Relaxed structures from a DFT study of interstitial H near the interface of amorphous ZrO2 on amorphous Al2O3

They can include metastable forms and reference structures, such as a clean host or a free molecule. Learned potentials proposed many of the starting structures, and made any amorphous part.

A periodic cell (Al104HO316Zr80, charge -1), relaxed in HSE06:
501
Lattice="11 11 0 -11 11 0 0 0 23.5601" pbc="T T T"
Al 3.271 7.133 0.098
Al 3.271 18.135 0.091
O 0.698 4.507 0.16
Zr 0.013 6.554 0.176
O 0.698 15.508 0.157
Zr 0.011 17.555 0.172
Zr 1.097 9.466 0.398
Zr -6.382 13.229 0.431
Zr 4.619 13.23 0.42
Zr 1.094 20.465 0.402
O -1.402 3.081 0.529
O -3.891 7.261 0.489
O 7.117 7.275 0.48
O -1.401 14.079 0.531
O 3.719 5.407 0.565
O -8.716 11.148 0.59
O 2.284 11.15 0.582
O 3.725 16.411 0.554
Zr -2.883 12.78 0.814
Zr 8.116 12.779 0.806
O -0.915 8.275 1.064
Zr -2.966 8.911 1.063
Zr 8.039 8.925 1.066
Zr -6.529 9.973 1.06
Zr 4.475 9.973 1.056
O -0.91 19.28 1.061
O 1.649 7.557 1.269
O 1.653 18.555 1.268
O -6.636 7.754 1.435
O 4.367 7.752 1.439
O -2.427 10.934 1.411
O 8.58 10.934 1.389
O -3.596 4.992 1.599
O -3.596 16.005 1.605
O 0.855 1.952 1.683
O 0.857 12.954 1.682
O -4.698 9.805 1.751
O 6.302 9.81 1.759
Zr -5.675 5.761 1.9
Zr 5.316 5.759 1.913
O -6.668 12.05 1.996
O 4.326 12.052 1.986
O -6.016 14.644 2.006
O 4.979 14.645 1.998
O -0.781 5.85 2.111
O -0.778 16.855 2.111
Zr -0.003 3.817 2.178
Zr 0 14.819 2.175
O 0.738 9.816 2.384
O 0.739 20.813 2.388
O 6.936 12.597 2.544
O -4.056 12.604 2.568
O -7.699 9.845 2.701
O 3.3 9.848 2.689
Zr -8.928 11.586 2.767
Zr 2.073 11.584 2.765
O 1.571 4.313 3.15
Zr -0.363 8.054 3.07
O -2.513 8.942 3.111
O 8.481 8.94 3.115
O 1.586 15.32 3.127
Zr -0.372 19.053 3.069
Zr 2.975 7.912 3.261
Zr 2.969 18.903 3.25
Zr -2.734 5.336 3.405
O 3.914 6.115 3.387
O -4.358 6.699 3.368
O 6.631 6.692 3.388
Zr -3.581 10.783 3.439
Zr -2.733 16.339 3.409
O 3.92 17.107 3.377
Zr 7.401 10.784 3.454
O -1.527 3.601 3.565
Zr -5.823 13.367 3.597
Zr 5.186 13.358 3.578
O -1.523 14.604 3.567
O 1.248 7.09 3.909
O 1.24 18.092 3.913
O 9.073 11.715 4.148
O -7.715 12.585 4.115
O 3.307 12.555 4.12
O -1.933 11.718 4.19
O -4.055 14.915 4.215
O 6.931 14.906 4.189
O -1.61 6.952 4.38
O -1.618 17.947 4.381
O -4.924 9.57 4.459
O 6.057 9.558 4.466
O -10.022 11.731 4.468
O 0.985 11.725 4.465
Zr 2.691 15.953 4.638
Zr 2.675 4.967 4.654
O -6.579 14.901 4.694
O 4.423 14.874 4.706
Zr -3.527 7.948 4.86
Zr 7.46 7.954 4.866
O -0.105 8.957 4.967
Zr -2.643 13.49 5.009
Zr 8.35 13.476 4.991
O -0.126 19.947 4.97
O -7.523 8.366 5.13
O 3.472 8.403 5.134
O -4.502 12.429 5.11
O 6.517 12.392 5.065
Zr -0.597 10.829 5.525
Zr 10.383 10.827 5.512
O -2.516 9.657 5.65
O 8.454 9.689 5.637
O 1.86 3.391 5.719
O -3.465 5.964 5.665
O 1.834 14.375 5.673
O -3.464 16.977 5.688
Zr -8.678 12.375 5.968
Zr 2.343 12.384 5.969
Zr 5.862 15.72 5.978
Zr -5.157 15.755 5.981
Zr -0.078 7.155 6.079
Zr -6.206 9.434 6.138
Zr -0.073 18.142 6.066
O 1.625 5.938 6.169
Zr 4.788 9.446 6.167
O 1.627 16.911 6.157
O -1.032 1.884 6.256
O -0.753 5.179 6.299
O -6.85 11.394 6.272
O 4.152 11.416 6.335
O -0.974 12.919 6.273
O -0.758 16.168 6.298
O 4.169 5.885 6.47
O 4.172 16.867 6.461
O -3.292 3.48 6.645
O -4.475 8.306 6.638
O 6.522 8.321 6.653
O -3.212 14.475 6.682
O -9.719 10.831 6.76
O 1.282 10.861 6.767
O -6.046 14.243 7.157
O 4.914 14.252 7.203
Zr 0.771 15.119 7.233
Zr 0.764 4.132 7.273
Zr -5.256 12.388 7.448
O 1.13 19.075 7.44
Zr -2.468 5.24 7.505
O 1.129 8.101 7.453
Zr 5.753 12.414 7.519
Zr -2.47 16.251 7.509
O -1.588 7.312 7.624
Zr -3.175 9.697 7.567
Zr 7.822 9.716 7.573
O 9.917 10.439 7.561
O -1.075 10.462 7.581
O -3.224 11.804 7.645
O -1.578 18.296 7.631
Zr 2.884 6.889 7.706
O 7.783 11.817 7.704
Zr 2.902 17.889 7.664
O 1.482 2.255 7.904
O -4.537 5.296 7.95
O -7.203 8.713 7.949
O -5.167 10.331 7.905
O 5.835 10.35 7.932
O 1.615 13.309 7.928
O -4.535 16.285 7.945
O 3.797 8.725 7.981
Zr -1.45 12.612 8.25
Zr -1.411 1.597 8.268
O -1.035 3.715 8.357
O -0.949 14.722 8.424
Zr 0.735 20.865 8.45
O 1.585 5.453 8.543
Zr 0.751 9.883 8.455
O 1.59 16.442 8.54
O -6.995 11.97 8.838
O 4.075 12.035 8.952
Zr -5.853 15.213 9.009
Zr 5.145 15.25 9.023
O -4.823 13.401 9.217
O 6.216 13.458 9.241
O 4.125 17.064 9.445
O -0.024 0.664 9.526
O 3.254 3.6 9.547
O -2.362 5.596 9.525
O 4.139 6.036 9.454
O 8.382 9.239 9.467
O -2.619 9.264 9.479
Zr -6.673 10.027 9.525
O -0.006 11.737 9.52
O -2.374 16.579 9.54
Zr 4.347 10.049 9.557
Zr -8.691 12.78 9.738
O -8.787 10.402 9.775
O 2.222 10.466 9.763
Zr 2.279 12.782 9.797
O 3.268 14.637 9.767
Zr -1.519 7.442 9.924
Zr -1.524 18.439 9.912
O 0.081 8.715 10.033
O 0.08 19.682 10.037
O -1.995 2.182 10.138
O -2.055 13.188 10.111
O -5.222 8.505 10.177
O 5.796 8.555 10.2
O 2.317 7.379 10.311
O 2.319 18.392 10.31
O 0.712 3.786 10.46
Zr 2.228 5.242 10.511
Zr 2.191 16.323 10.479
Zr -1.362 4.076 10.61
O -5.147 10.956 10.646
O 0.869 14.735 10.649
Zr -1.38 15.063 10.614
O 5.867 10.989 10.701
O -0.414 6.116 11.138
Zr -6.52 7.289 11.104
Zr 4.477 7.29 11.082
Zr -5.327 12.888 11.117
Zr 5.593 12.917 11.104
O -5.4 15.04 11.06
O 5.617 15.072 11.066
O -0.371 17.059 11.099
Zr -3.706 9.619 11.181
Zr 7.323 9.643 11.189
O 3.659 9.149 11.434
O -7.229 12.605 11.433
Zr -0.757 0.934 11.485
O -7.329 9.132 11.45
Zr -0.796 11.854 11.46
O 3.693 12.616 11.482
O 1.377 1.492 11.645
O -2.554 7.866 11.588
Zr 1.573 8.912 11.564
O -2.515 18.872 11.598
Zr 1.565 19.958 11.56
O 1.293 12.447 11.75
H 2.596 3.885 11.781
O -2.769 11.345 11.922
O 8.267 11.351 11.921
O -2.733 4.471 12.149
O -2.753 15.462 12.123
O 3.324 6.058 12.247
O -4.818 6.579 12.207
O 6.203 6.573 12.184
O -0.813 13.742 12.238
O 3.265 16.913 12.213
O -0.684 2.803 12.25
Al 1.074 3.284 12.255
Al -4.449 4.849 12.275
O -0.033 10.119 12.284
Al -4.472 15.843 12.267
O 0.002 21.152 12.281
Al 0.89 14.186 12.37
Al -0.205 6.293 12.89
Al -8.238 12.235 12.891
Al 2.727 12.221 12.935
O -4.505 13.117 12.946
O 6.458 13.099 12.92
Al -0.215 17.282 12.864
O 1.135 7.495 13.042
O 1.144 18.464 13.008
Al -3.433 7.361 13.119
Al -3.432 18.358 13.106
O 0.758 4.833 13.223
O -4.019 9.114 13.158
O 6.987 9.111 13.154
O 0.683 15.787 13.228
O -8.879 10.518 13.422
O 2.11 10.484 13.421
Al -2.874 12.343 13.512
Al 8.112 12.337 13.497
O 2.201 13.893 13.561
O 2.116 2.756 13.683
O -1.883 6.335 13.704
O -1.885 17.313 13.682
Al 2.749 6.612 13.84
O -6.718 11.642 13.799
O -1.165 11.761 13.84
O 9.851 11.785 13.814
Al 2.758 17.599 13.812
O 4.233 11.657 13.855
O -4.367 4.648 14.037
O -4.378 15.638 14.034
Al -2.578 4.563 14.116
O -7.447 8.208 14.144
Al -10.672 10.693 14.079
Al 0.323 10.674 14.058
Al -2.591 15.565 14.122
O 3.541 8.21 14.196
O -2.356 2.829 14.417
Al -7.408 10.044 14.434
Al -5.361 12.534 14.408
Al 5.626 12.535 14.406
O -2.339 13.835 14.44
Al 3.571 10.027 14.455
O 4.393 5.887 14.705
O -3.955 11.465 14.715
O 7.034 11.462 14.696
O 4.392 16.892 14.666
Al 1.499 4.064 14.848
Al -4.138 9.69 14.833
Al 6.856 9.688 14.829
O -4.221 7.345 14.905
O 6.783 7.345 14.903
Al 1.516 15.077 14.852
Al -0.787 2.126 15.079
O 0.843 12.191 15.103
Al -0.779 13.122 15.095
O 0.783 1.135 15.215
Al -6.09 7.56 15.19
Al 4.91 7.555 15.213
O 1.949 5.821 15.276
Al -5.585 15.631 15.309
Al 5.416 15.643 15.295
O 1.954 16.822 15.253
O -5.809 9.507 15.435
O 5.191 9.513 15.446
O -0.196 9.642 15.398
O -0.218 20.615 15.371
O -0.2 3.843 15.487
O 5.228 13.849 15.539
O -0.176 14.829 15.505
O -5.773 13.828 15.558
O -2.774 9.179 15.836
O 8.212 9.185 15.845
O -2.586 5.215 15.974
O -7.914 10.827 15.956
O 3.04 10.778 15.978
O -2.584 16.209 15.97
Al -2.801 7.306 16.085
Al -2.809 18.317 16.094
O 2.356 3.2 16.212
Al -8.828 12.346 16.244
Al 2.177 12.323 16.241
O 2.378 14.179 16.183
O -1.029 7.083 16.397
O -1.038 18.082 16.395
Al -1.684 10.418 16.545
Al 9.302 10.428 16.541
O -1.396 12.219 16.492
O 9.535 12.227 16.461
Al -0.783 5.182 16.619
Al -0.781 16.183 16.615
Al 0.048 8.458 16.688
Al 0.039 19.461 16.677
O -6.673 7.378 16.854
O 4.347 7.395 16.881
Al 2.213 6.225 17.01
Al 2.225 17.239 16.994
O -5.159 15.88 17.071
O 5.831 15.89 17.062
Al -6.654 10.324 17.184
Al 4.348 10.31 17.18
Al -5.515 13.432 17.333
Al 5.471 13.443 17.311
O 1.607 18.915 17.337
O 1.612 7.908 17.351
O 5.253 11.773 17.389
Al -3.38 4.665 17.51
O -5.712 11.758 17.462
O -3.766 13.85 17.537
O 7.214 13.86 17.544
Al -3.37 15.654 17.509
O 0.687 16.498 17.549
O 0.679 5.491 17.564
O -3.652 7.155 17.676
Al 8.458 12.651 17.749
O -3.646 18.158 17.687
O -0.649 9.707 17.817
O -2.983 10.969 17.822
O 8.011 10.964 17.841
Al -2.514 12.65 17.751
O -0.645 20.723 17.801
Al 2.509 3.383 17.991
Al -5.39 7.633 18.002
Al 5.623 7.649 18.026
O -8.531 12.541 17.956
O 2.439 12.536 17.951
Al 2.502 14.378 17.974
O -1.453 4.367 18.116
O 3.165 5.186 18.096
O -1.446 15.364 18.113
O 3.161 16.178 18.072
O -5.461 9.358 18.198
O 5.55 9.376 18.221
O -8.035 10.065 18.393
O 2.974 10.063 18.408
Al 4.88 4.993 18.639
O -6.617 14.176 18.597
O 4.369 14.171 18.585
Al 4.869 15.987 18.629
Al 2.125 8.649 18.884
Al -4.111 10.228 18.908
Al 6.914 10.207 18.94
Al 2.117 19.652 18.876
O 1.134 3.54 19.163
Al 0.108 5.041 19.241
O 1.131 14.543 19.15
Al 0.11 16.048 19.231
O -1.909 2.051 19.315
O -3.418 5.114 19.253
O -1.903 13.048 19.325
O -3.412 16.102 19.253
O -5.714 6.587 19.358
O 5.305 6.59 19.374
Al -0.327 10.37 19.43
Al -0.326 21.378 19.42
Al -3.008 6.945 19.459
Al -8.338 11.499 19.452
Al 2.653 11.496 19.456
Al -3.005 17.927 19.469
O -1.278 6.829 19.676
O -3.35 8.831 19.704
O 7.664 8.81 19.726
O -1.272 17.811 19.671
Al -2.226 3.827 19.772
O 0.659 8.972 19.841
O -10.162 11.626 19.761
O 0.83 11.625 19.765
Al -2.219 14.822 19.779
O 0.649 19.971 19.828
O 1.102 6.221 20.19
O 3.021 7.911 20.184
O 1.108 17.225 20.178
O 3.014 18.92 20.179
O -4.329 11.41 20.286
O 6.672 11.407 20.29
Al 0.976 2.299 20.409
Al 0.967 13.305 20.403
O -8.273 12.994 20.481
O 2.719 12.995 20.474
O -5.69 15.435 20.462
O 5.303 15.434 20.451
Al -0.008 7.539 20.613
O -1.575 10.781 20.577
O 9.426 10.784 20.57
Al -7.052 14.214 20.591
Al 3.941 14.214 20.585
Al -0.007 18.537 20.607
Al -2.771 12.27 20.718
Al 8.23 12.274 20.711
O -0.791 4.217 20.753
O -7.281 10.624 20.763
O 3.715 10.623 20.773
O -0.781 15.216 20.752
Al 2.67 6.302 21.025
O -3.209 14.028 21.05
O 7.781 14.028 21.036
Al 2.671 17.307 21.02
Al -5.311 6.077 21.174
Al 5.69 6.073 21.191
O -3.762 6.95 21.172
O -3.75 17.93 21.19
O 2.955 4.52 21.364
Al -3.779 8.684 21.411
Al 7.225 8.664 21.433
Al -7.066 8.872 21.395
Al 3.936 8.869 21.4
Al 5.242 11.269 21.45
O 2.951 15.523 21.357
Al -5.759 11.272 21.45
O -5.968 13.22 21.609
O 5.026 13.22 21.603
O 5.639 9.348 21.694
O -5.365 9.356 21.695
Al 6.341 14.457 21.846
O -6.706 6.948 21.939
Al -4.654 14.455 21.857
O 4.295 6.945 21.95
O 0.426 2.409 22.116
O 0.423 13.407 22.114
O 0.036 8.047 22.315
Al -1.506 10.625 22.328
Al 9.497 10.631 22.323
O 0.034 19.043 22.309
O -2.563 12.013 22.49
O 8.445 12.022 22.48
Al -0.687 3.846 22.569
O -4.643 5.066 22.59
O -2.632 9.296 22.601
O 8.376 9.299 22.6
Al -0.687 14.845 22.569
O -4.65 16.061 22.609
O 1.926 6.344 22.678
O 1.926 17.346 22.673
O -1.611 5.491 22.962
O -1.613 16.489 22.964
Al 2.465 4.543 23.13
O -7.904 8.926 23.061
O 3.099 8.924 23.065
O 0.027 10.94 23.085
Al 2.465 15.545 23.125
O 0.034 21.94 23.077
O -5.946 11.336 23.229
O 5.065 11.335 23.227
O 2.746 13.776 23.45
Al 1.244 1.538 23.512
O 2.747 2.773 23.456
Al -3.284 5.702 23.525
Al 1.244 12.54 23.511
O -4.446 13.684 23.511
O 6.553 13.689 23.499
Al -3.285 16.71 23.528
